Relaxed structures from a DFT study of W at the Σ5 (001) twist grain boundary in bcc Mo

They can include metastable forms and reference structures, such as a clean host or a free molecule. Learned potentials proposed many of the starting structures, and made any amorphous part.

A periodic cell (Mo163W), relaxed in r2SCAN with the first 32 atoms held:
164
Lattice="9.9636 0 0 0 9.9636 0 -1.9842 1.9842 26.1971" pbc="T T T"
Mo 8.542 0.077 0
Mo 5.398 1.915 0
Mo 3.56 5.059 0
Mo 0.416 6.897 0
Mo 2.547 2.244 0.391
Mo 6.412 4.729 0.389
Mo 7.529 7.226 0.391
Mo 1.431 9.711 0.389
Mo 3.637 0.346 1.726
Mo 0.344 1.646 1.73
Mo 8.619 5.328 1.726
Mo 5.326 6.629 1.73
Mo 7.367 2.426 1.924
Mo 4.48 3.487 1.946
Mo 1.596 4.55 1.923
Mo 2.384 7.408 1.924
Mo 9.462 8.469 1.946
Mo 6.578 9.532 1.923
Mo 4.986 2.981 24.251
Mo 1.066 5.079 24.274
Mo 3.925 5.868 24.273
Mo 0.004 7.963 24.251
Mo 6.049 10.062 24.274
Mo -1.057 10.85 24.273
Mo 1.845 2.138 24.471
Mo -1.837 3.827 24.467
Mo 6.827 7.12 24.471
Mo 3.145 8.81 24.467
Mo 6.228 4.914 25.808
Mo -1.239 6.03 25.807
Mo 1.246 9.896 25.808
Mo 3.743 11.012 25.807
Mo 8.487 0.494 3.418
Mo 5.456 1.497 3.412
Mo 2.483 2.452 3.4
Mo 9.463 3.486 3.41
Mo 6.479 4.521 3.396
Mo 3.505 5.476 3.418
Mo 0.474 6.479 3.412
Mo 7.465 7.434 3.4
Mo 4.481 8.468 3.409
Mo 1.497 9.503 3.396
Mo 3.486 0.488 4.947
Mo 0.493 1.504 4.946
Mo 8.468 5.469 4.948
Mo 5.475 6.486 4.946
Mo 7.468 2.49 4.987
Mo 4.484 3.485 5.001
Mo 1.497 4.482 4.993
Mo 2.486 7.471 4.986
Mo 9.465 8.467 5
Mo 6.479 9.464 4.993
Mo 2.489 2.489 6.548
Mo 9.466 3.485 6.547
Mo 6.472 4.486 6.542
Mo 7.47 7.471 6.549
Mo 4.484 8.466 6.545
Mo 1.49 9.467 6.54
Mo 5.475 1.493 6.552
Mo 3.488 5.475 6.557
Mo 0.493 6.475 6.552
Mo 8.469 10.456 6.557
Mo 0.492 1.494 8.1
Mo 7.474 2.49 8.113
Mo 8.463 5.478 8.108
Mo 5.477 6.475 8.102
Mo 2.492 7.469 8.11
Mo 3.48 10.46 8.106
Mo 4.485 3.476 8.152
Mo 1.491 4.491 8.151
Mo -0.499 8.455 8.152
Mo 6.474 9.473 8.15
Mo 5.478 1.492 9.689
Mo 2.49 2.525 9.693
Mo -0.479 3.48 9.688
Mo 6.455 4.486 9.684
Mo 3.484 5.441 9.701
Mo 0.496 6.474 9.692
Mo 7.473 7.505 9.697
Mo 4.504 8.46 9.68
Mo 1.471 9.467 9.677
Mo 8.466 10.423 9.701
Mo 0.5 1.491 11.17
Mo 7.572 2.549 11.177
Mo 8.37 5.414 11.179
Mo 5.479 6.475 11.173
Mo 2.587 7.532 11.174
W 3.397 10.405 11.175
Mo 4.624 3.336 11.371
Mo 1.359 4.626 11.371
Mo -0.363 8.319 11.368
Mo 6.334 9.613 11.375
Mo 2.43 2.717 12.713
Mo 3.556 5.243 12.717
Mo 7.407 7.704 12.712
Mo 8.537 10.223 12.717
Mo 4.488 8.128 13.029
Mo -0.461 3.106 13.066
Mo 6.45 4.853 13.067
Mo 1.483 9.823 13.052
Mo 6.726 2.041 13.504
Mo -0.734 5.925 13.5
Mo 1.741 7.021 13.501
Mo 4.252 10.915 13.529
Mo 4.83 3.172 14.825
Mo 1.164 4.8 14.815
Mo -0.156 8.143 14.82
Mo 6.154 9.773 14.813
Mo 1.926 1.881 15.021
Mo 4.062 6.086 15.019
Mo 6.909 6.86 15.015
Mo -0.92 11.064 15.019
Mo 7.979 3.983 15.053
Mo 2.993 8.963 15.061
Mo 6.94 1.981 16.49
Mo 0.004 3.005 16.514
Mo 2.995 3.984 16.515
Mo 5.986 4.96 16.519
Mo -0.95 5.982 16.494
Mo 1.958 6.963 16.491
Mo 4.987 7.987 16.514
Mo 7.979 8.963 16.516
Mo 1.004 9.941 16.52
Mo 4.032 10.965 16.499
Mo 4.977 2.989 18.04
Mo 1.011 4.976 18.043
Mo -0.005 7.97 18.039
Mo 5.993 9.957 18.042
Mo 1.998 1.983 18.093
Mo 7.977 3.98 18.101
Mo 3.992 5.978 18.085
Mo 6.981 6.964 18.092
Mo 2.995 8.962 18.104
Mo -0.99 10.959 18.085
Mo 6.977 1.991 19.638
Mo 2.995 3.978 19.646
Mo -0.99 5.973 19.647
Mo 1.995 6.973 19.639
Mo 7.977 8.959 19.647
Mo 3.992 10.955 19.648
Mo 0.005 2.987 19.651
Mo 5.987 4.974 19.657
Mo 4.987 7.968 19.652
Mo 1.005 9.956 19.657
Mo 4.988 2.985 21.195
Mo 1.001 4.982 21.202
Mo 3.99 5.969 21.21
Mo 0.006 7.966 21.195
Mo 5.983 9.963 21.202
Mo -0.992 10.951 21.21
Mo 1.989 1.989 21.25
Mo 7.987 3.977 21.254
Mo 6.971 6.97 21.25
Mo 3.005 8.959 21.254
Mo 6.977 2.007 22.779
Mo 0.005 2.983 22.788
Mo 2.997 3.958 22.784
Mo 6.021 4.98 22.8
Mo -1.029 5.967 22.797
Mo 1.995 6.989 22.779
Mo 4.987 7.965 22.789
Mo 7.979 8.94 22.785
Mo 1.039 9.962 22.8
Mo 3.953 10.949 22.797

A periodic cell (Mo163W), relaxed in r2SCAN with the first 32 atoms held:
164
Lattice="9.9636 0 0 0 9.9636 0 -1.9842 1.9842 26.1971" pbc="T T T"
Mo 8.542 0.077 0
Mo 5.398 1.915 0
Mo 3.56 5.059 0
Mo 0.416 6.897 0
Mo 2.547 2.244 0.391
Mo 6.412 4.729 0.389
Mo 7.529 7.226 0.391
Mo 1.431 9.711 0.389
Mo 3.637 0.346 1.726
Mo 0.344 1.646 1.73
Mo 8.619 5.328 1.726
Mo 5.326 6.629 1.73
Mo 7.367 2.426 1.924
Mo 4.48 3.487 1.946
Mo 1.596 4.55 1.923
Mo 2.384 7.408 1.924
Mo 9.462 8.469 1.946
Mo 6.578 9.532 1.923
Mo 4.986 2.981 24.251
Mo 1.066 5.079 24.274
Mo 3.925 5.868 24.273
Mo 0.004 7.963 24.251
Mo 6.049 10.062 24.274
Mo -1.057 10.85 24.273
Mo 1.845 2.138 24.471
Mo -1.837 3.827 24.467
Mo 6.827 7.12 24.471
Mo 3.145 8.81 24.467
Mo 6.228 4.914 25.808
Mo -1.239 6.03 25.807
Mo 1.246 9.896 25.808
Mo 3.743 11.012 25.807
Mo 8.488 0.495 3.418
Mo 5.457 1.497 3.412
Mo 2.484 2.453 3.4
Mo 9.464 3.486 3.409
Mo 6.48 4.522 3.396
Mo 3.506 5.477 3.418
Mo 0.475 6.479 3.412
Mo 7.466 7.435 3.4
Mo 4.482 8.468 3.409
Mo 1.498 9.504 3.395
Mo 3.488 0.488 4.946
Mo 0.495 1.504 4.946
Mo 8.47 5.47 4.947
Mo 5.477 6.486 4.946
Mo 7.47 2.49 4.987
Mo 4.485 3.486 5
Mo 1.499 4.483 4.993
Mo 2.488 7.472 4.986
Mo 9.467 8.467 5.001
Mo 6.481 9.464 4.992
Mo 2.492 2.49 6.549
Mo -0.495 3.486 6.546
Mo 6.475 4.486 6.541
Mo 7.474 7.472 6.549
Mo 4.487 8.467 6.545
Mo 1.493 9.469 6.539
Mo 5.479 1.494 6.552
Mo 3.49 5.475 6.555
Mo 0.495 6.476 6.551
Mo 8.473 10.457 6.557
Mo 0.496 1.495 8.102
Mo 7.476 2.49 8.114
Mo 1.494 4.49 8.15
Mo 8.465 5.478 8.106
Mo 5.481 6.476 8.1
Mo 2.496 7.472 8.112
Mo 6.478 9.475 8.15
Mo 3.484 10.463 8.104
Mo 4.488 3.475 8.152
Mo -0.495 8.457 8.152
Mo 5.483 1.493 9.692
Mo 2.496 2.525 9.697
Mo -0.475 3.481 9.688
Mo 6.459 4.487 9.682
Mo 3.489 5.441 9.697
Mo 0.502 6.475 9.688
Mo 7.477 7.506 9.696
Mo 4.51 8.464 9.681
Mo 1.477 9.47 9.675
Mo 8.47 10.424 9.701
Mo 0.502 1.492 11.172
Mo 7.573 2.55 11.176
Mo 8.37 5.415 11.179
Mo 5.481 6.477 11.168
W 2.583 7.524 11.172
Mo 3.392 10.396 11.176
Mo 4.623 3.339 11.368
Mo 1.356 4.63 11.373
Mo -0.353 8.316 11.371
Mo 6.343 9.611 11.371
Mo 2.428 2.724 12.713
Mo 3.553 5.247 12.715
Mo 7.411 7.706 12.713
Mo 8.54 10.223 12.715
Mo 4.499 8.108 13.047
Mo 1.491 9.806 13.035
Mo -0.466 3.112 13.062
Mo 6.439 4.865 13.075
Mo 6.722 2.041 13.496
Mo -0.74 5.923 13.505
Mo 1.735 7.015 13.526
Mo 4.244 10.908 13.501
Mo 4.824 3.159 14.821
Mo 1.156 4.791 14.82
Mo -0.166 8.15 14.819
Mo 6.142 9.784 14.814
Mo 1.924 1.876 15.017
Mo 4.059 6.081 15.023
Mo 6.906 6.862 15.017
Mo -0.923 11.065 15.016
Mo 7.971 3.98 15.052
Mo 2.993 8.964 15.06
Mo 6.936 1.981 16.49
Mo 0 3.003 16.513
Mo 2.992 3.979 16.513
Mo 5.982 4.958 16.519
Mo -0.954 5.981 16.494
Mo 1.954 6.961 16.495
Mo 4.983 7.986 16.514
Mo 7.972 8.964 16.515
Mo 1 9.94 16.519
Mo 4.028 10.963 16.495
Mo 4.974 2.987 18.039
Mo 1.008 4.974 18.043
Mo -0.008 7.969 18.038
Mo 5.989 9.957 18.043
Mo 1.995 1.981 18.092
Mo 7.974 3.979 18.101
Mo 3.989 5.976 18.086
Mo 6.977 6.963 18.092
Mo 2.992 8.961 18.104
Mo -0.994 10.959 18.084
Mo 6.974 1.99 19.638
Mo 2.993 3.977 19.646
Mo -0.993 5.972 19.647
Mo 1.992 6.972 19.639
Mo 7.974 8.959 19.647
Mo 3.989 10.954 19.647
Mo 0.003 2.986 19.651
Mo 5.984 4.973 19.657
Mo 4.985 7.968 19.651
Mo 1.002 9.955 19.657
Mo 1.987 1.988 21.25
Mo 4.986 2.984 21.195
Mo 0.999 4.981 21.202
Mo 3.988 5.968 21.21
Mo 0.004 7.966 21.194
Mo 5.981 9.963 21.202
Mo -0.994 10.95 21.21
Mo 7.985 3.976 21.253
Mo 6.969 6.97 21.25
Mo 3.003 8.958 21.254
Mo 6.976 2.006 22.779
Mo 0.004 2.983 22.788
Mo 2.996 3.958 22.784
Mo 6.02 4.98 22.8
Mo -1.03 5.966 22.797
Mo 1.994 6.988 22.779
Mo 4.986 7.965 22.788
Mo 7.978 8.939 22.785
Mo 1.038 9.962 22.8
Mo 3.952 10.948 22.797

A periodic cell (Mo163W), relaxed in r2SCAN with the first 32 atoms held:
164
Lattice="9.9636 0 0 0 9.9636 0 -1.9842 1.9842 26.1971" pbc="T T T"
Mo 8.542 0.077 0
Mo 5.398 1.915 0
Mo 3.56 5.059 0
Mo 0.416 6.897 0
Mo 2.547 2.244 0.391
Mo 6.412 4.729 0.389
Mo 7.529 7.226 0.391
Mo 1.431 9.711 0.389
Mo 3.637 0.346 1.726
Mo 0.344 1.646 1.73
Mo 8.619 5.328 1.726
Mo 5.326 6.629 1.73
Mo 7.367 2.426 1.924
Mo 4.48 3.487 1.946
Mo 1.596 4.55 1.923
Mo 2.384 7.408 1.924
Mo 9.462 8.469 1.946
Mo 6.578 9.532 1.923
Mo 4.986 2.981 24.251
Mo 1.066 5.079 24.274
Mo 3.925 5.868 24.273
Mo 0.004 7.963 24.251
Mo 6.049 10.062 24.274
Mo -1.057 10.85 24.273
Mo 1.845 2.138 24.471
Mo -1.837 3.827 24.467
Mo 6.827 7.12 24.471
Mo 3.145 8.81 24.467
Mo 6.228 4.914 25.808
Mo -1.239 6.03 25.807
Mo 1.246 9.896 25.808
Mo 3.743 11.012 25.807
Mo 8.487 0.495 3.418
Mo 5.457 1.498 3.413
Mo 2.484 2.453 3.4
Mo 9.463 3.486 3.41
Mo 6.479 4.522 3.396
Mo 3.506 5.477 3.418
Mo 0.475 6.479 3.413
Mo 7.466 7.435 3.401
Mo 4.482 8.468 3.41
Mo 1.498 9.504 3.397
Mo 3.488 0.488 4.946
Mo 0.494 1.505 4.945
Mo 8.469 5.47 4.946
Mo 5.476 6.486 4.945
Mo 7.469 2.49 4.986
Mo 4.484 3.486 5.001
Mo 1.498 4.483 4.993
Mo 2.487 7.472 4.986
Mo 9.466 8.467 5
Mo 6.48 9.465 4.992
Mo 2.49 2.491 6.549
Mo -0.496 3.486 6.547
Mo 6.474 4.485 6.541
Mo 7.473 7.471 6.548
Mo 4.485 8.467 6.547
Mo 1.491 9.468 6.541
Mo 5.477 1.495 6.552
Mo 3.489 5.474 6.556
Mo 0.494 6.475 6.552
Mo 8.473 10.458 6.556
Mo 0.496 1.494 8.099
Mo 7.475 2.49 8.112
Mo 8.463 5.479 8.106
Mo 5.478 6.475 8.099
Mo 2.493 7.471 8.111
Mo 6.477 9.475 8.147
Mo 3.482 10.462 8.104
Mo 4.486 3.476 8.153
Mo 1.493 4.492 8.152
Mo -0.495 8.457 8.153
Mo 5.479 1.492 9.691
Mo 2.495 2.528 9.698
Mo -0.477 3.482 9.686
Mo 6.455 4.484 9.681
Mo 3.485 5.444 9.702
Mo 0.497 6.475 9.69
Mo 7.475 7.508 9.698
W 4.508 8.467 9.682
Mo 1.476 9.467 9.683
Mo 8.467 10.422 9.701
Mo 0.497 1.493 11.158
Mo 7.575 2.552 11.175
Mo 8.367 5.411 11.178
Mo 5.484 6.475 11.165
Mo 2.588 7.531 11.181
Mo 3.383 10.401 11.178
Mo 4.632 3.336 11.368
Mo 1.348 4.631 11.372
Mo -0.352 8.316 11.368
Mo 6.336 9.608 11.367
Mo 2.43 2.731 12.709
Mo 3.551 5.235 12.714
Mo 7.416 7.709 12.713
Mo 8.535 10.216 12.715
Mo -0.436 3.079 13.084
Mo 6.421 4.878 13.091
Mo 4.534 8.076 13.071
Mo 1.43 9.871 13.097
Mo 6.729 2.045 13.49
Mo -0.743 5.916 13.493
Mo 1.745 7.026 13.495
Mo 4.24 10.902 13.495
Mo 4.834 3.143 14.828
Mo 1.155 4.816 14.824
Mo -0.15 8.124 14.829
Mo 6.137 9.798 14.82
Mo 1.93 1.881 15.019
Mo 7.977 3.98 15.048
Mo 4.057 6.082 15.019
Mo 6.911 6.861 15.018
Mo 2.992 8.964 15.047
Mo -0.926 11.061 15.021
Mo 6.939 1.982 16.494
Mo 0.002 3.005 16.512
Mo 2.994 3.982 16.508
Mo 5.985 4.957 16.516
Mo -0.954 5.979 16.498
Mo 1.958 6.964 16.494
Mo 4.983 7.987 16.51
Mo 7.975 8.962 16.508
Mo 1.003 9.939 16.517
Mo 4.028 10.961 16.498
Mo 4.975 2.987 18.041
Mo 1.01 4.975 18.045
Mo -0.007 7.968 18.041
Mo 5.992 9.957 18.044
Mo 1.997 1.982 18.092
Mo 7.975 3.979 18.101
Mo 3.991 5.976 18.084
Mo 6.979 6.963 18.092
Mo 2.993 8.961 18.101
Mo -0.991 10.958 18.085
Mo 6.976 1.99 19.639
Mo 2.994 3.977 19.645
Mo -0.992 5.972 19.648
Mo 1.994 6.972 19.639
Mo 7.976 8.959 19.645
Mo 3.99 10.954 19.648
Mo 0.004 2.986 19.651
Mo 5.986 4.973 19.656
Mo 4.986 7.968 19.65
Mo 1.004 9.955 19.656
Mo 4.986 2.984 21.195
Mo 1.001 4.981 21.202
Mo 3.989 5.969 21.21
Mo 6.97 6.97 21.25
Mo 0.005 7.966 21.195
Mo 5.982 9.963 21.202
Mo -0.993 10.95 21.21
Mo 1.988 1.988 21.25
Mo 7.986 3.976 21.254
Mo 3.005 8.958 21.254
Mo 6.976 2.006 22.779
Mo 0.004 2.982 22.788
Mo 2.997 3.957 22.784
Mo 6.021 4.98 22.8
Mo -1.029 5.966 22.797
Mo 1.994 6.988 22.779
Mo 4.986 7.964 22.788
Mo 7.979 8.939 22.784
Mo 1.039 9.962 22.8
Mo 3.953 10.948 22.797

A periodic cell (Mo163W), relaxed in r2SCAN with the first 32 atoms held:
164
Lattice="9.9636 0 0 0 9.9636 0 -1.9842 1.9842 26.1971" pbc="T T T"
Mo 8.542 0.077 0
Mo 5.398 1.915 0
Mo 3.56 5.059 0
Mo 0.416 6.897 0
Mo 2.547 2.244 0.391
Mo 6.412 4.729 0.389
Mo 7.529 7.226 0.391
Mo 1.431 9.711 0.389
Mo 3.637 0.346 1.726
Mo 0.344 1.646 1.73
Mo 8.619 5.328 1.726
Mo 5.326 6.629 1.73
Mo 7.367 2.426 1.924
Mo 4.48 3.487 1.946
Mo 1.596 4.55 1.923
Mo 2.384 7.408 1.924
Mo 9.462 8.469 1.946
Mo 6.578 9.532 1.923
Mo 4.986 2.981 24.251
Mo 1.066 5.079 24.274
Mo 3.925 5.868 24.273
Mo 0.004 7.963 24.251
Mo 6.049 10.062 24.274
Mo -1.057 10.85 24.273
Mo 1.845 2.138 24.471
Mo -1.837 3.827 24.467
Mo 6.827 7.12 24.471
Mo 3.145 8.81 24.467
Mo 6.228 4.914 25.808
Mo -1.239 6.03 25.807
Mo 1.246 9.896 25.808
Mo 3.743 11.012 25.807
Mo 8.488 0.494 3.419
Mo 5.457 1.497 3.413
Mo 2.484 2.452 3.4
Mo 9.463 3.485 3.41
Mo 6.479 4.521 3.396
Mo 3.506 5.476 3.418
Mo 0.475 6.479 3.413
Mo 7.466 7.434 3.4
Mo 4.481 8.467 3.41
Mo 1.497 9.503 3.397
Mo 3.487 0.487 4.946
Mo 0.494 1.503 4.944
Mo 8.469 5.469 4.946
Mo 5.475 6.485 4.944
Mo 7.468 2.488 4.986
Mo 4.484 3.485 5
Mo 1.498 4.481 4.993
Mo 2.486 7.47 4.986
Mo 9.466 8.466 5.001
Mo 6.48 9.463 4.993
Mo 5.476 1.492 6.549
Mo 2.49 2.488 6.549
Mo -0.496 3.484 6.546
Mo 6.473 4.484 6.54
Mo 7.471 7.47 6.549
Mo 4.485 8.466 6.546
Mo 1.491 9.466 6.541
Mo 3.489 5.473 6.557
Mo 0.495 6.474 6.551
Mo 8.471 10.455 6.557
Mo 0.496 1.492 8.097
Mo 7.476 2.487 8.11
Mo 8.463 5.477 8.104
Mo 5.478 6.474 8.094
Mo 2.493 7.47 8.11
Mo 3.481 10.458 8.105
Mo 4.486 3.472 8.154
Mo 1.492 4.489 8.153
Mo -0.496 8.455 8.155
Mo 6.474 9.471 8.152
Mo 5.481 1.489 9.679
Mo 2.497 2.523 9.698
Mo -0.478 3.481 9.683
Mo 6.459 4.482 9.675
Mo 3.48 5.435 9.704
Mo 0.496 6.474 9.683
Mo 7.479 7.509 9.7
Mo 4.503 8.464 9.682
Mo 1.474 9.462 9.679
Mo 8.463 10.418 9.705
Mo 0.498 1.489 11.148
Mo 5.482 6.473 11.14
Mo 7.579 2.556 11.174
Mo 8.362 5.406 11.176
Mo 2.595 7.533 11.172
Mo 3.378 10.386 11.18
Mo 4.655 3.316 11.37
Mo 1.327 4.639 11.375
Mo -0.332 8.306 11.374
Mo 6.307 9.624 11.378
Mo 2.434 2.743 12.699
W 3.552 5.233 12.696
Mo 7.415 7.725 12.699
Mo 8.525 10.206 12.703
Mo -0.394 3.036 13.119
Mo 6.361 4.945 13.132
Mo 4.594 8.008 13.128
Mo 1.396 9.908 13.119
Mo 6.738 2.056 13.481
Mo -0.755 5.916 13.482
Mo 1.756 7.039 13.485
Mo 4.228 10.897 13.484
Mo 4.832 3.137 14.821
Mo 1.154 4.836 14.817
Mo -0.146 8.113 14.831
Mo 6.127 9.82 14.825
Mo 1.933 1.89 15.02
Mo 7.975 3.986 15.032
Mo 4.054 6.083 15.038
Mo 6.917 6.875 15.023
Mo 2.996 8.968 15.036
Mo -0.931 11.06 15.02
Mo 6.941 1.99 16.494
Mo 0 3.01 16.508
Mo 2.993 3.985 16.508
Mo 5.988 4.96 16.518
Mo -0.956 5.981 16.498
Mo 1.958 6.971 16.497
Mo 4.983 7.995 16.517
Mo 7.975 8.967 16.505
Mo 1.004 9.943 16.514
Mo 4.025 10.964 16.499
Mo 4.975 2.991 18.041
Mo 1.009 4.978 18.045
Mo -0.007 7.972 18.043
Mo 5.992 9.962 18.046
Mo 1.997 1.986 18.092
Mo 7.975 3.982 18.097
Mo 3.991 5.98 18.089
Mo 6.979 6.968 18.094
Mo 2.993 8.965 18.099
Mo -0.991 10.961 18.084
Mo 6.976 1.993 19.639
Mo 0.004 2.988 19.65
Mo 2.993 3.98 19.644
Mo -0.992 5.975 19.647
Mo 1.994 6.974 19.64
Mo 7.975 8.962 19.644
Mo 3.99 10.958 19.648
Mo 5.986 4.976 19.657
Mo 4.986 7.971 19.653
Mo 1.004 9.958 19.656
Mo 1.988 1.99 21.25
Mo 4.986 2.986 21.195
Mo 1.001 4.983 21.202
Mo 3.989 5.971 21.211
Mo 0.004 7.968 21.195
Mo 5.983 9.965 21.203
Mo -0.993 10.953 21.209
Mo 7.986 3.978 21.253
Mo 6.97 6.972 21.25
Mo 3.004 8.96 21.253
Mo 6.976 2.007 22.779
Mo 0.005 2.984 22.788
Mo 2.997 3.958 22.784
Mo 6.021 4.981 22.801
Mo -1.029 5.968 22.797
Mo 1.994 6.989 22.78
Mo 4.986 7.966 22.789
Mo 7.979 8.94 22.784
Mo 1.039 9.963 22.801
Mo 3.953 10.949 22.797

A periodic cell (Mo163W), relaxed in r2SCAN with the first 32 atoms held:
164
Lattice="9.9636 0 0 0 9.9636 0 -1.9842 1.9842 26.1971" pbc="T T T"
Mo 8.542 0.077 0
Mo 5.398 1.915 0
Mo 3.56 5.059 0
Mo 0.416 6.897 0
Mo 2.547 2.244 0.391
Mo 6.412 4.729 0.389
Mo 7.529 7.226 0.391
Mo 1.431 9.711 0.389
Mo 3.637 0.346 1.726
Mo 0.344 1.646 1.73
Mo 8.619 5.328 1.726
Mo 5.326 6.629 1.73
Mo 7.367 2.426 1.924
Mo 4.48 3.487 1.946
Mo 1.596 4.55 1.923
Mo 2.384 7.408 1.924
Mo 9.462 8.469 1.946
Mo 6.578 9.532 1.923
Mo 4.986 2.981 24.251
Mo 1.066 5.079 24.274
Mo 3.925 5.868 24.273
Mo 0.004 7.963 24.251
Mo 6.049 10.062 24.274
Mo -1.057 10.85 24.273
Mo 1.845 2.138 24.471
Mo -1.837 3.827 24.467
Mo 6.827 7.12 24.471
Mo 3.145 8.81 24.467
Mo 6.228 4.914 25.808
Mo -1.239 6.03 25.807
Mo 1.246 9.896 25.808
Mo 3.743 11.012 25.807
Mo 8.487 0.495 3.419
Mo 5.457 1.497 3.413
Mo 2.484 2.453 3.4
Mo 9.463 3.486 3.41
Mo 6.479 4.521 3.396
Mo 3.506 5.476 3.419
Mo 0.475 6.479 3.413
Mo 7.466 7.435 3.4
Mo 4.481 8.468 3.41
Mo 1.497 9.504 3.397
Mo 3.487 0.488 4.947
Mo 0.494 1.504 4.945
Mo 8.469 5.47 4.947
Mo 5.475 6.486 4.945
Mo 7.469 2.49 4.986
Mo 4.485 3.486 5
Mo 1.498 4.482 4.993
Mo 2.486 7.472 4.986
Mo 9.466 8.467 5
Mo 6.48 9.465 4.993
Mo 2.491 2.49 6.549
Mo -0.496 3.487 6.547
Mo 6.473 4.486 6.541
Mo 7.472 7.47 6.548
Mo 4.484 8.467 6.546
Mo 1.492 9.468 6.541
Mo 5.475 1.494 6.552
Mo 3.489 5.475 6.558
Mo 0.495 6.474 6.552
Mo 8.471 10.458 6.559
Mo 0.496 1.494 8.099
Mo 7.476 2.49 8.112
Mo 8.464 5.479 8.105
Mo 5.477 6.476 8.099
Mo 2.493 7.472 8.112
Mo 6.473 9.472 8.149
Mo 3.482 10.461 8.106
Mo 4.486 3.475 8.153
Mo 1.493 4.492 8.152
Mo -0.495 8.456 8.15
Mo 5.483 1.494 9.689
Mo 2.498 2.527 9.698
Mo -0.477 3.482 9.687
Mo 6.456 4.487 9.681
Mo 3.483 5.44 9.702
Mo 0.499 6.475 9.69
Mo 7.476 7.509 9.697
Mo 4.503 8.463 9.686
Mo 1.473 9.47 9.681
W 8.465 10.422 9.705
Mo 0.504 1.499 11.162
Mo 7.576 2.559 11.178
Mo 8.367 5.415 11.176
Mo 5.482 6.475 11.158
Mo 2.595 7.537 11.174
Mo 3.385 10.393 11.177
Mo 4.635 3.332 11.368
Mo 1.346 4.636 11.373
Mo -0.356 8.325 11.361
Mo 6.336 9.611 11.367
Mo 2.433 2.734 12.709
Mo 3.553 5.234 12.71
Mo 7.414 7.712 12.713
Mo 8.532 10.221 12.709
Mo -0.431 3.081 13.093
Mo 6.412 4.891 13.093
Mo 4.553 8.058 13.09
Mo 1.43 9.872 13.095
Mo 6.731 2.045 13.492
Mo -0.745 5.921 13.49
Mo 1.749 7.03 13.485
Mo 4.237 10.901 13.49
Mo 4.834 3.14 14.828
Mo 1.151 4.825 14.824
Mo -0.147 8.122 14.828
Mo 6.133 9.804 14.823
Mo 1.93 1.883 15.019
Mo 7.974 3.983 15.047
Mo 4.054 6.08 15.019
Mo 6.911 6.864 15.019
Mo 2.993 8.964 15.046
Mo -0.927 11.062 15.021
Mo 6.94 1.984 16.495
Mo 0.001 3.007 16.511
Mo 2.993 3.982 16.506
Mo 5.984 4.958 16.516
Mo -0.955 5.98 16.498
Mo 1.958 6.966 16.494
Mo 4.982 7.988 16.511
Mo 7.975 8.964 16.506
Mo 1.003 9.94 16.516
Mo 4.027 10.962 16.498
Mo 4.974 2.988 18.041
Mo 1.009 4.976 18.045
Mo -0.007 7.97 18.041
Mo 5.991 9.958 18.045
Mo 1.997 1.983 18.092
Mo 7.975 3.98 18.101
Mo 3.99 5.977 18.084
Mo 6.978 6.965 18.092
Mo 2.993 8.962 18.1
Mo -0.992 10.959 18.084
Mo 6.975 1.99 19.639
Mo 2.993 3.978 19.644
Mo -0.992 5.973 19.647
Mo 1.994 6.972 19.639
Mo 7.975 8.96 19.644
Mo 3.989 10.955 19.647
Mo 0.004 2.986 19.65
Mo 5.985 4.974 19.656
Mo 4.986 7.968 19.651
Mo 1.003 9.956 19.656
Mo 1.988 1.988 21.25
Mo 4.986 2.985 21.195
Mo 1 4.982 21.202
Mo 3.989 5.969 21.21
Mo 6.97 6.97 21.25
Mo 0.004 7.966 21.195
Mo 5.982 9.963 21.202
Mo -0.993 10.951 21.21
Mo 7.986 3.977 21.253
Mo 3.004 8.959 21.253
Mo 6.976 2.007 22.779
Mo 0.004 2.983 22.788
Mo 2.996 3.958 22.784
Mo 6.021 4.98 22.8
Mo -1.029 5.967 22.797
Mo 1.994 6.988 22.779
Mo 4.986 7.965 22.788
Mo 7.979 8.94 22.784
Mo 1.039 9.962 22.8
Mo 3.953 10.948 22.797
